Crystal record: Mn4SnN4 (P-43m)

This crystal was built from Cu4SnN4 (P-43m; itself a randomly generated crystal) by replacing Cu by Mn.

Method
GPAW relaxed the cell in PBEsol, with GPAW's PBE PAW data sets, plane waves to 850 eV, Gaussian smearing of 0.1 eV. A copy was also relaxed with the machine-learned potential PET-OMat-S.

Computing times, on virtual CPUs of a shared server
Method | k-points | One run
PBEsol (GPAW) | 7×7×7 | 2.8 min on 8 CPUs
PET-OMat-S | n/a | under 1 s on 1 CPU
One run is the wall time to compute the 9-atom cell from scratch, at fixed geometry with those k-points, plus any analysis of its bands, orbitals and charges, which differs between methods.

The formation energy's elemental references include antiferromagnetic fcc Mn. Bulk Mn4SnN4 was computed with parallel spins. At its relaxed geometry under PBEsol, one antiparallel start ends about 30 meV per magnetic atom higher, and no other order was tried.

Structure
The crystal is cubic (P-43m). Its primitive cell in extended XYZ format, in Å:
9
Lattice="4.8212 0 0 0 4.8212 0 0 0 4.8212" pbc="T T T"
N 3.772 3.772 1.049
N 1.049 1.049 1.049
N 1.049 3.772 3.772
N 3.772 1.049 3.772
Mn 2.411 0 0
Mn 0 0 0
Mn 0 0 2.411
Mn 0 2.411 0
Sn 2.411 2.411 2.411

Properties
Property | Method and value
Formation energy (eV/atom) | PET-OMat-S gives −0.091
Volume per atom (Å³) | PET-OMat-S gives 13.20
Bulk modulus (GPa) | PET-OMat-S gives 108

Stability
At 0 K, PET-OMat-S finds it unstable, with imaginary vibration in a supercell of 72 atoms (down to 35i cm⁻¹).